Relaxed point defects in HgHfSc2S6 (I41/amd)

Each is one defect in a periodic cell, named by the atoms that it adds and removes. Nearby atoms may have rearranged, and its site needn't be the most stable one. Unless it was free, the lattice is the bulk crystal's, which may come from another functional.

Sc in place of one S atom (Hf8Hg8S47Sc17, charge +1), loosely relaxed in r2SCAN:
80
Lattice="-7.6199 -7.6199 0 7.6199 -7.6199 0 -3.8099 -3.8099 15.944" pbc="T T T"
S -1.717 -13.348 0.026
S 1.832 -13.307 0.007
Hf -7.576 -7.622 0.008
Hf -0.04 -7.622 0.014
S -1.83 -5.695 0.013
S 1.717 -5.73 0.026
Sc -3.791 -4.021 0.177
Hg -3.809 -9.504 1.539
Hg 3.82 -9.234 1.638
S -0.031 -15.148 2.486
S 0.043 -11.52 2.487
S 0.021 -7.525 2.492
S -0.045 -3.895 2.484
Sc -1.785 -13.254 2.649
Sc 1.765 -13.392 2.667
Sc -1.768 -5.765 2.681
Sc 1.776 -5.63 2.657
S -3.818 -4.077 2.663
S -3.813 -11.636 2.752
S -3.807 -7.382 2.753
S 3.803 -7.22 2.854
S -2.148 -13.339 5.239
S -5.448 -5.725 5.217
S -2.161 -5.714 5.227
S 2.135 -5.705 5.244
Sc -3.792 -11.335 5.318
Sc -3.786 -7.767 5.31
Sc 3.789 -11.327 5.378
S -5.601 -9.549 5.446
S 5.581 -9.547 5.447
Sc 3.786 -7.725 5.38
S -1.985 -9.543 5.485
S 2.001 -9.544 5.488
Hg 0.012 -13.212 6.314
Hg -0.011 -5.729 6.392
Hf -5.697 -9.602 7.922
S -7.621 -7.846 7.855
S -3.818 -7.823 7.923
Hf -1.918 -1.978 7.937
S -7.624 -11.297 8.034
S -3.802 -11.3 7.953
S 3.798 -11.302 7.957
Hf -1.911 -9.541 7.986
Hf 1.893 -9.539 8.002
S -0.002 -7.815 8.034
S 3.812 -7.823 7.961
S -0.003 -11.28 8.055
Hg -3.801 -13.398 9.627
Hg -3.813 -5.836 9.62
Sc -7.613 -7.741 10.312
S -1.8 -9.55 10.504
S 1.804 -9.553 10.507
S -9.401 -9.495 10.457
S -5.831 -9.492 10.455
S -5.968 -13.342 10.73
Sc -7.614 -11.329 10.675
Sc -0.003 -11.319 10.653
Sc 0.002 -7.751 10.65
S -1.648 -5.72 10.725
S -1.625 -13.399 10.757
S 1.633 -13.396 10.752
S -0.001 -11.823 13.226
S -7.619 -11.53 13.227
S 0.008 -7.424 13.238
Sc -5.42 -5.604 13.248
Sc -5.717 -13.285 13.311
Sc -2.202 -13.225 13.252
Hg -7.609 -8.684 13.289
Sc -1.893 -5.671 13.31
S -3.839 -15.103 13.399
S -3.87 -11.466 13.432
S -3.782 -7.482 13.394
S -3.741 -3.852 13.429
Hg -0.008 -9.628 14.382
S -2.062 -13.381 15.811
S -5.556 -5.766 15.805
Hf -3.821 -15.246 15.913
S -5.539 -13.342 15.919
Hf -3.8 -7.632 15.91
S -2.079 -5.723 15.917

Sc in place of one S atom (Hf8Hg8S47Sc17, charge +3), loosely relaxed in r2SCAN:
80
Lattice="-7.6199 -7.6199 0 7.6199 -7.6199 0 -3.8099 -3.8099 15.944" pbc="T T T"
Hf -0.002 -15.217 0.026
Hf 0.017 -11.409 0.025
S -1.723 -5.731 0.04
S -1.724 -13.304 0.085
S 1.738 -13.313 0.071
S 1.722 -5.724 0.056
Hg -3.863 -9.483 1.544
Hg 3.87 -9.477 1.541
S -0.001 -15.113 2.531
S 0.007 -11.515 2.533
S -0.002 -3.889 2.474
S 0.003 -7.523 2.565
Sc -1.835 -5.635 2.622
Sc 1.83 -5.63 2.637
Sc -1.786 -13.318 2.692
Sc 1.792 -13.322 2.681
S -3.812 -11.616 2.805
S -3.798 -7.357 2.759
S 3.801 -7.354 2.761
S -3.808 -3.996 2.797
Sc -0.006 -7.675 5.022
S -1.884 -5.835 5.242
S 1.881 -5.831 5.249
S -2.187 -13.277 5.28
Sc -4.036 -11.469 5.317
Sc -3.817 -7.679 5.31
Sc 3.809 -7.676 5.309
S -5.43 -5.652 5.273
Sc -3.581 -3.842 5.308
S -5.577 -9.505 5.437
S 5.579 -9.496 5.436
S -1.888 -9.412 5.532
S 1.888 -9.414 5.536
Hg 0.003 -13.21 6.408
S -3.864 -11.339 7.94
S 3.873 -11.338 7.934
Hf -9.433 -9.533 7.948
Hf -5.787 -9.527 7.95
S -3.813 -7.806 7.932
S 3.819 -7.815 7.932
Hg -0.04 -6.805 7.934
S -7.608 -11.279 7.962
S -0.003 -11.097 8
Hf -2.137 -9.669 8.026
Hf 2.137 -9.678 8.027
S -7.615 -7.764 7.973
Hg -3.805 -13.567 9.784
Hg -3.806 -5.921 9.807
S -1.794 -9.424 10.444
S 1.795 -9.422 10.443
S -9.43 -9.493 10.452
S -5.792 -9.483 10.452
Sc -7.605 -11.227 10.599
Sc 0 -11.246 10.609
Sc -7.614 -7.729 10.635
S -6.017 -13.347 10.705
S -1.611 -13.292 10.696
S 1.608 -13.287 10.679
S -1.582 -5.717 10.682
Sc 0.001 -7.721 10.923
S 0.021 -15.001 13.2
S -7.608 -11.634 13.163
S -0.005 -11.621 13.152
Sc -1.971 -13.356 13.291
Sc -5.613 -13.319 13.329
Sc -5.607 -5.68 13.28
Sc -2.025 -5.646 13.32
S -3.795 -11.522 13.404
S -3.802 -7.47 13.417
S -0.008 -7.362 13.366
S -3.812 -15.104 13.454
S -3.814 -3.877 13.455
Hg -7.664 -9.523 14.391
Hg 0.041 -9.582 14.477
Hf -3.802 -11.431 15.814
S -5.53 -13.298 15.938
S -2.064 -13.301 15.917
Hf -3.82 -7.618 15.92
S -5.543 -5.701 15.889
S -2.088 -5.699 15.91

Sc in place of one S atom (Hf8Hg8S47Sc17, charge +5), loosely relaxed in r2SCAN:
80
Lattice="-7.6199 -7.6199 0 7.6199 -7.6199 0 -3.8099 -3.8099 15.944" pbc="T T T"
S -1.722 -13.228 0.03
Hf -0.087 -11.221 0.014
S -5.848 -9.383 0.046
Hf 0.007 -15.114 0.101
S 1.676 -13.145 0.063
Hf -0.035 -7.458 0.143
S 1.716 -5.621 0.113
S -1.713 -5.519 0.137
Hf 0.087 -3.623 0.316
Hg 3.727 -9.468 1.561
Hg -3.748 -9.474 1.717
S -0.008 -15.043 2.545
S -0.061 -11.418 2.49
S -0.061 -7.463 2.552
Sc -1.833 -13.277 2.664
Sc 1.746 -13.196 2.694
S -3.834 -11.653 2.724
S -3.86 -7.272 2.702
Sc 1.82 -5.718 2.736
S 0.011 -3.866 2.712
S 3.799 -7.355 2.754
Sc -1.865 -5.625 2.78
S -3.852 -3.964 2.758
S -2.222 -13.369 5.233
Sc -3.904 -7.726 5.244
Sc -3.826 -11.373 5.275
Sc 3.69 -11.304 5.322
S -5.674 -9.589 5.319
Sc 3.738 -7.77 5.315
S -5.527 -5.711 5.254
S -2.282 -5.717 5.307
S 2.136 -5.742 5.284
S 5.523 -9.564 5.444
S -2.051 -9.514 5.405
S 1.894 -9.528 5.499
Hg -0.065 -5.821 6.248
Hg -0.074 -13.227 6.295
Hf -5.803 -9.669 7.722
Hf -2.024 -9.514 7.812
S -3.854 -11.302 7.901
Hf 5.613 -9.59 7.901
S -7.672 -7.87 7.868
S -3.958 -7.858 7.884
S 3.726 -7.837 7.943
S -0.121 -3.714 7.939
S 3.663 -11.281 7.96
Hf 1.761 -9.502 7.978
S -0.132 -11.275 8.094
S -0.128 -7.795 8.058
Hg -3.947 -5.677 9.398
Hg -3.748 -13.47 9.572
Sc -7.694 -7.856 10.304
S -5.948 -9.774 10.355
S -9.476 -9.547 10.443
Sc -7.836 -11.476 10.499
S 1.653 -9.574 10.526
S -1.974 -9.467 10.542
Sc -0.184 -11.221 10.646
S -5.977 -13.327 10.679
Sc -0.005 -7.64 10.665
S -1.576 -13.422 10.806
S -1.83 -5.802 10.803
S -5.617 -6.591 11.135
Sc -4.114 -8.951 11.771
S -7.611 -11.519 13.107
Sc -5.719 -13.286 13.238
S 0.037 -11.765 13.182
S -0.004 -7.39 13.246
Sc -2.254 -12.975 13.263
S -3.981 -11.192 13.33
S -3.794 -14.918 13.412
Sc -1.875 -5.603 13.381
Sc -5.382 -5.484 13.406
S -3.691 -3.794 13.473
S -3.696 -7.439 13.681
Hg 0.034 -9.593 14.437
Hg -7.637 -9.918 14.929
S -2.113 -13.159 15.818
S -5.597 -13.153 15.857
S -5.525 -5.62 15.941

Sc in place of one S atom (Hf8Hg8S47Sc17, charge +2, atomic moments summing to 0.6 μB), loosely relaxed in r2SCAN:
80
Lattice="-7.6199 -7.6199 0 7.6199 -7.6199 0 -3.8099 -3.8099 15.944" pbc="T T T"
S -1.73 -13.352 0.035
S 1.815 -13.342 0.002
Hf -7.592 -7.612 0.017
Hf -0.023 -7.612 0.023
S -1.813 -5.728 0.009
S 1.73 -5.731 0.037
Sc -3.8 -4.119 0.102
Hg -3.81 -9.489 1.552
Hg 3.812 -9.252 1.683
S -0.04 -15.146 2.492
S 0.044 -11.52 2.489
S 0.032 -7.523 2.498
S -0.043 -3.896 2.487
S -3.817 -4.037 2.585
Sc 1.746 -13.394 2.672
Sc -1.786 -13.245 2.663
S -3.812 -11.625 2.747
Sc -1.749 -5.767 2.685
Sc 1.781 -5.624 2.672
S -3.806 -7.36 2.751
S 3.806 -7.237 2.848
S -2.154 -13.336 5.238
S -5.444 -5.711 5.203
S -2.165 -5.701 5.213
S 2.141 -5.703 5.242
Sc -3.791 -11.324 5.327
Sc -3.786 -7.763 5.318
Sc 3.79 -11.313 5.405
S -5.599 -9.542 5.444
S 5.581 -9.546 5.447
Sc 3.787 -7.729 5.396
S -1.987 -9.534 5.484
S 2.002 -9.541 5.489
Hg 0.014 -13.201 6.303
Hg -0.014 -5.731 6.385
S -7.619 -7.842 7.842
Hf -5.694 -9.603 7.92
S -3.82 -7.817 7.923
Hf -1.917 -1.975 7.942
S -7.624 -11.297 8.026
S -3.8 -11.299 7.954
S 3.797 -11.301 7.964
Hf -1.914 -9.538 7.987
Hf 1.895 -9.53 8.01
S -0.004 -7.806 8.031
S 3.815 -7.819 7.967
S 0 -11.278 8.052
Hg -3.8 -13.394 9.63
Hg -3.815 -5.842 9.628
Sc -7.614 -7.73 10.296
S 1.8 -9.55 10.511
S -9.399 -9.486 10.457
S -5.835 -9.483 10.455
S -1.8 -9.544 10.503
Sc -0.007 -11.315 10.649
Sc 0.001 -7.745 10.645
S -5.966 -13.336 10.731
Sc -7.614 -11.324 10.663
S -1.651 -5.715 10.729
S -1.626 -13.396 10.763
S 1.63 -13.392 10.757
S -0.002 -11.819 13.235
S -7.618 -11.529 13.225
Hg -7.588 -8.708 13.237
S 0.004 -7.401 13.243
Sc -5.446 -5.62 13.247
Sc -5.708 -13.275 13.302
Sc -2.175 -13.24 13.251
Sc -1.904 -5.656 13.302
S -3.834 -15.097 13.416
S -3.786 -7.476 13.415
S -3.774 -3.862 13.447
S -3.84 -11.478 13.45
Hg -0.004 -9.607 14.328
S -1.995 -13.433 15.833
S -5.628 -5.816 15.829
Hf -3.842 -15.258 15.917
S -5.522 -13.338 15.927
Hf -3.78 -7.641 15.917
S -2.095 -5.72 15.925

Hf in place of one S atom (Hf9Hg8S47Sc16, charge +2), loosely relaxed in r2SCAN:
80
Lattice="-7.6199 -7.6199 0 7.6199 -7.6199 0 -3.8099 -3.8099 15.944" pbc="T T T"
S -1.762 -13.311 0.043
S 1.702 -13.342 0.048
Hf 7.558 -7.591 0.044
S -1.74 -5.714 0.008
Hf -0.023 -3.821 0.04
S 1.721 -5.701 0.09
S 1.713 -1.883 0.058
Hg -3.718 -9.521 1.637
Hg 3.798 -9.491 1.57
S -0.032 -15.114 2.521
S -0.011 -11.518 2.497
S -0.036 -7.534 2.5
S -0.032 -3.916 2.509
Sc -1.784 -5.732 2.592
Sc -1.824 -13.301 2.681
Sc 1.767 -13.322 2.668
S -3.8 -4.062 2.69
S -3.867 -11.67 2.771
S -3.801 -7.352 2.751
S 3.792 -7.368 2.758
Sc 1.759 -5.742 2.76
S -2.146 -13.296 5.25
Sc 3.845 -11.299 5.176
S -5.447 -5.683 5.225
Sc -3.906 -11.382 5.313
Sc -3.802 -7.712 5.291
Sc 3.822 -7.666 5.313
S 2.043 -5.758 5.319
S -1.958 -5.68 5.296
S -5.615 -9.453 5.431
S -2.029 -9.535 5.448
S 5.614 -9.521 5.382
S 2.023 -9.55 5.517
Hg 0.021 -13.241 6.428
Hg 0.51 -7.201 7.163
Hf -1.891 -5.475 7.709
S -7.579 -11.411 7.873
Hf -5.944 -9.567 7.866
Hf -2.074 -9.621 7.888
S 3.876 -7.856 7.928
S -3.568 -7.556 7.887
S -3.71 -3.849 7.896
Hf -1.849 -2 7.861
S -3.886 -11.214 7.951
S 0.009 -11.092 7.971
Hf 2.203 -9.75 7.966
S -7.675 -7.763 7.961
Hg -3.76 -13.441 9.471
S -1.452 -5.775 10.257
S -9.427 -9.631 10.419
S -5.818 -9.456 10.37
S 1.873 -9.534 10.432
S -1.715 -9.339 10.368
Hg -3.815 -5.916 10.414
Sc -7.529 -11.249 10.596
Sc -0.052 -11.223 10.578
Sc -7.736 -7.776 10.576
S -5.922 -13.323 10.668
S -1.642 -13.277 10.688
S 1.519 -13.335 10.689
Sc 0.185 -7.754 10.754
S -7.65 -11.664 13.12
S -0.014 -11.606 13.146
S -0.025 -15.027 13.159
S -0.011 -7.363 13.201
Sc -5.578 -13.297 13.289
Sc -2.006 -13.316 13.279
Sc -5.668 -5.706 13.321
S -3.816 -15.105 13.426
S -3.803 -11.513 13.43
S -3.79 -7.465 13.436
S -3.806 -3.942 13.445
Sc -2.011 -5.687 13.531
Hg -7.704 -9.533 14.368
Hg -0.066 -9.529 14.437
Hf -3.819 -15.226 15.941
S -5.556 -13.318 15.885
S -2.071 -13.332 15.891
Hf -3.791 -11.428 15.938
S -5.577 -5.717 15.901

Hf in place of one S atom (Hf9Hg8S47Sc16, charge +4), loosely relaxed in r2SCAN:
80
Lattice="-7.6199 -7.6199 0 7.6199 -7.6199 0 -3.8099 -3.8099 15.944" pbc="T T T"
Hg -3.812 -9.519 1.602
S -0.049 -15.189 2.421
S 0.045 -7.562 2.417
S 0.079 -11.545 2.463
Hg 3.809 -9.479 2.506
S -3.813 -4.205 2.459
S -0.081 -3.918 2.462
Sc -1.751 -13.262 2.638
Sc 1.746 -5.63 2.65
Sc 1.712 -13.461 2.737
S -3.807 -11.679 2.699
S -3.806 -7.372 2.746
S 3.804 -7.224 2.741
Sc -1.713 -5.834 2.747
S -2.131 -13.337 5.195
S -5.453 -5.713 5.219
S -2.169 -5.699 5.227
S 2.121 -5.694 5.205
Sc -3.783 -11.329 5.313
Sc -3.788 -7.778 5.335
S -5.597 -9.55 5.427
Sc 3.78 -7.686 5.397
S 5.552 -9.562 5.453
S -1.983 -9.533 5.475
S 2.02 -9.549 5.506
Sc 3.779 -11.34 5.606
Hg -0.002 -13.131 6.34
Hg -0.005 -5.686 6.404
S -7.612 -7.825 7.808
S -3.795 -11.293 7.934
Hf -5.695 -9.602 7.905
S -3.822 -7.813 7.92
S -7.637 -11.273 8.034
Hf -1.909 -9.529 7.984
S -0.012 -7.777 8.032
S 3.819 -7.77 7.96
Hf -1.91 -1.919 7.967
S 3.799 -11.252 8.079
S 0.018 -11.248 8.069
Hf 1.892 -9.468 8.055
Hg -3.799 -13.341 9.632
Hg -3.808 -5.909 9.664
Sc -7.588 -7.694 10.255
S -5.824 -9.456 10.453
S -1.809 -9.526 10.503
S 1.793 -9.507 10.541
S -9.381 -9.437 10.483
Sc -0.019 -7.719 10.641
S -1.616 -13.377 10.748
S -5.97 -13.314 10.723
Sc -7.6 -11.286 10.658
Sc -0.01 -11.283 10.659
S -1.645 -5.68 10.726
S 1.632 -13.366 10.755
Sc -2.139 -13.298 13.219
S -7.618 -11.525 13.233
Hg -7.646 -8.761 13.215
Sc -5.471 -5.667 13.226
Sc -5.694 -13.263 13.265
S 0 -11.836 13.251
S 0 -7.362 13.261
Sc -1.918 -5.638 13.272
S -3.85 -15.104 13.399
S -3.786 -11.506 13.439
S -3.771 -7.48 13.4
S -3.824 -3.88 13.438
Hg 0.003 -9.595 14.18
S -1.787 -13.667 15.803
S -5.83 -6.042 15.804
S -5.491 -17.171 15.929
S -1.919 -17.146 15.925
Hf -3.862 -15.221 15.882
S -5.486 -13.324 15.922
Hf -11.26 -11.259 15.898
Hf -3.976 -11.266 15.895
S -2.134 -9.552 15.931
S -5.696 -9.535 15.924
Hf -7.613 -7.754 15.929
Hf -3.758 -7.604 15.884
S -2.135 -5.706 15.923

Hf in place of one S atom (Hf9Hg8S47Sc16, charge +6), relaxed in r2SCAN:
80
Lattice="-7.6199 -7.6199 0 7.6199 -7.6199 0 -3.8099 -3.8099 15.944" pbc="T T T"
S -1.702 -13.411 0.089
S 1.709 -13.412 0.088
S -1.728 -5.634 0.096
S 1.721 -5.63 0.094
Hg -3.714 -9.434 1.341
Hg 3.71 -9.427 1.347
S 0.005 -11.589 2.497
S -0.001 -7.484 2.501
Sc -2.062 -12.969 2.61
Sc 2.068 -12.974 2.61
S -3.958 -7.383 2.736
S 3.96 -7.378 2.739
Sc -1.882 -5.841 2.684
Sc 1.883 -5.84 2.683
S 0 -3.881 2.666
S -3.992 -11.486 2.773
S -3.627 -3.865 2.771
Hf 0.001 -1.942 4.003
S -2.051 -13.384 5.129
S -5.57 -5.769 5.128
S -2.128 -5.713 5.237
S 2.128 -5.713 5.237
Sc -3.746 -7.654 5.313
Sc 3.75 -7.65 5.319
Sc -3.721 -11.422 5.372
Sc 3.714 -11.425 5.368
S -5.748 -9.593 5.407
S -2.091 -9.529 5.449
S 2.092 -9.527 5.447
S -1.874 -1.974 5.404
Hg 0.001 -5.783 6.526
Hg -0.002 -13.231 6.567
S -3.857 -11.254 7.924
S 3.856 -11.26 7.919
S -3.884 -7.798 7.884
S 3.885 -7.796 7.89
S 0.001 -11.214 8.019
Hf -1.945 -9.513 7.996
Hf 1.949 -9.509 7.993
S 0.003 -7.821 8.014
S -7.618 -11.25 8.071
S -7.623 -7.814 8.053
Hf -9.508 -9.535 8.221
Hf -5.734 -9.533 8.229
Hg -3.809 -13.35 9.613
Hg -3.81 -5.744 9.573
S -1.819 -9.516 10.471
S 1.83 -9.533 10.468
Sc -0.01 -11.289 10.629
S -9.438 -9.536 10.597
S -5.81 -9.521 10.604
Sc 0.023 -7.765 10.627
S -5.971 -13.351 10.694
S -1.645 -13.32 10.692
S 1.635 -13.335 10.662
Sc -7.609 -11.373 10.7
Sc -7.644 -7.688 10.691
S -1.638 -5.742 10.665
S -3.805 -3.93 13.118
S -0.026 -15.014 13.247
Sc -5.601 -13.345 13.248
Sc -2.016 -13.306 13.248
S -7.619 -11.69 13.245
S -0.001 -11.664 13.205
S 0.027 -7.414 13.214
Sc -1.916 -5.782 13.18
Sc -5.709 -5.746 13.178
S -3.797 -15.151 13.422
S -3.819 -11.514 13.428
S -3.822 -7.541 13.355
Hg -7.605 -9.544 14.402
Hg -0.014 -9.545 14.398
Hf 3.814 -11.379 15.428
Hf -3.815 -7.577 15.719
Hf -3.807 -15.258 15.87
S -5.5 -13.332 15.873
S -2.117 -13.323 15.871
Hf -3.81 -11.357 15.889
S -5.464 -5.615 15.889
S -2.156 -5.625 15.889

Hf in place of one S atom (Hf9Hg8S47Sc16, charge +3, atomic moments summing to 0.6 μB), loosely relaxed in r2SCAN:
80
Lattice="-7.6199 -7.6199 0 7.6199 -7.6199 0 -3.8099 -3.8099 15.944" pbc="T T T"
S -1.765 -13.306 0.048
Hf -0.03 -3.826 0.048
S 1.702 -13.342 0.053
Hf 7.551 -7.588 0.059
S 1.72 -5.7 0.088
S 1.702 -1.884 0.075
Hg -3.713 -9.523 1.627
Hg 3.792 -9.485 1.559
S -0.034 -15.11 2.536
S -0.01 -11.521 2.501
S -0.038 -7.533 2.497
S -0.033 -3.906 2.511
Sc -1.779 -5.723 2.566
Sc -1.827 -13.299 2.672
Sc 1.77 -13.324 2.662
S -3.79 -7.351 2.744
Sc 1.751 -5.735 2.746
S -3.8 -4.057 2.681
S -3.871 -11.667 2.773
S 3.784 -7.367 2.759
Sc 3.851 -11.279 5.151
S -5.406 -5.683 5.234
S -2.168 -13.303 5.262
Sc -3.916 -11.385 5.307
Sc -3.772 -7.726 5.267
Sc 3.787 -7.654 5.303
S 2.023 -5.752 5.314
S -1.946 -5.66 5.284
S -2.017 -9.557 5.434
S 5.608 -9.493 5.399
S 2.003 -9.552 5.519
S -5.605 -9.44 5.451
Hg 0.03 -13.244 6.295
Hg 0.414 -7.286 6.999
Hf -1.927 -5.535 7.686
Hf -5.924 -9.615 7.87
Hf -2.035 -9.641 7.875
Hf -9.473 -9.513 7.869
S 3.826 -7.842 7.94
S -3.503 -7.543 7.882
S -3.696 -3.834 7.89
S -0.008 -3.768 7.871
S -3.866 -11.223 7.956
S 0.017 -11.133 7.966
Hf 2.163 -9.752 7.972
S -7.636 -7.776 7.954
Hg -3.769 -13.439 9.608
S -1.44 -5.777 10.235
S -9.428 -9.602 10.414
S -5.795 -9.48 10.364
S 1.875 -9.519 10.424
S -1.72 -9.354 10.358
Hg -3.785 -5.892 10.52
Sc -7.546 -11.24 10.62
Sc -0.036 -11.223 10.595
Sc -7.69 -7.78 10.6
S -5.962 -13.33 10.655
S -1.607 -13.291 10.672
S 1.537 -13.331 10.679
Sc 0.162 -7.771 10.798
S -7.651 -11.658 13.126
S -0.017 -11.604 13.146
S -0.02 -15.03 13.162
S -0.013 -7.36 13.23
Sc -5.576 -13.294 13.299
Sc -2.006 -13.322 13.282
Sc -5.672 -5.701 13.335
S -3.82 -15.106 13.424
S -3.799 -11.516 13.424
S -3.786 -7.456 13.438
S -3.805 -3.939 13.457
Sc -2.006 -5.68 13.554
Hg -7.706 -9.53 14.387
Hg -0.064 -9.538 14.453
Hf -3.818 -15.227 15.941
S -5.553 -13.317 15.886
S -2.071 -13.331 15.887
Hf -3.789 -11.427 15.935
S -5.553 -9.529 15.941
S -5.576 -5.715 15.907

Hf in place of one S atom (Hf9Hg8S47Sc16, charge +5, atomic moments summing to 0.5 μB), loosely relaxed in r2SCAN:
80
Lattice="-7.6199 -7.6199 0 7.6199 -7.6199 0 -3.8099 -3.8099 15.944" pbc="T T T"
S -1.703 -13.429 0.101
S 1.706 -13.429 0.105
S -1.728 -5.658 0.07
S 1.724 -5.654 0.071
Hg -3.731 -9.452 1.368
Hg 3.729 -9.449 1.373
S 0.001 -11.625 2.513
S -0.001 -7.473 2.498
S -0.004 -3.858 2.55
Sc -2.023 -13.079 2.652
Sc 2.022 -13.08 2.658
S -3.891 -7.388 2.739
S 3.888 -7.384 2.74
Sc -1.865 -5.806 2.669
Sc 1.861 -5.798 2.672
S -3.93 -11.529 2.755
S -3.691 -3.91 2.753
Hf 0.002 -1.953 4.022
S -2.094 -13.355 5.182
S -5.522 -5.737 5.186
S -2.114 -5.678 5.224
S 2.119 -5.679 5.226
Sc 3.733 -11.383 5.35
Sc -3.726 -7.646 5.314
Sc 3.736 -7.645 5.32
Sc -3.733 -11.38 5.353
S -5.672 -9.511 5.41
S 5.675 -9.516 5.41
S -2.059 -9.517 5.459
S 2.064 -9.516 5.457
Hg -0.001 -13.239 6.527
Hg 0.002 -5.776 6.512
S -3.853 -11.244 7.92
S 3.852 -11.25 7.916
S -3.859 -7.787 7.898
S 3.861 -7.788 7.903
S -7.616 -11.236 8.049
S 0 -11.222 8.023
Hf -1.936 -9.512 7.995
Hf 1.939 -9.51 7.992
S -7.624 -7.798 8.046
S 0.004 -7.809 8.021
Hf -9.513 -9.521 8.183
Hf -5.728 -9.517 8.187
Hg -3.81 -13.343 9.604
Hg -3.81 -5.733 9.576
S -1.815 -9.513 10.477
S 1.822 -9.532 10.475
Sc -0.014 -11.289 10.631
S -9.436 -9.531 10.572
S -5.811 -9.514 10.575
Sc 0.021 -7.759 10.63
S -5.969 -13.344 10.699
S -1.651 -13.321 10.7
S 1.634 -13.33 10.661
Sc -7.607 -11.361 10.678
Sc -7.643 -7.689 10.678
S -1.636 -5.73 10.663
S -0.024 -15.022 13.235
S -7.616 -11.681 13.225
S -0.004 -11.665 13.203
S 0.025 -7.416 13.213
Sc -1.92 -5.773 13.184
Sc -5.703 -5.747 13.183
S -3.807 -3.921 13.17
Sc -5.602 -13.35 13.258
Sc -2.015 -13.318 13.261
S -3.818 -7.532 13.341
S -3.801 -15.157 13.439
S -3.817 -11.528 13.428
Hg -7.623 -9.547 14.413
Hg 0.003 -9.547 14.409
Hf 3.813 -11.423 15.492
Hf -3.813 -7.589 15.724
Hf -3.809 -15.277 15.897
S -5.504 -13.346 15.882
S -2.115 -13.341 15.882
Hf -3.809 -11.378 15.897
S -5.493 -5.651 15.859
S -2.127 -5.658 15.858
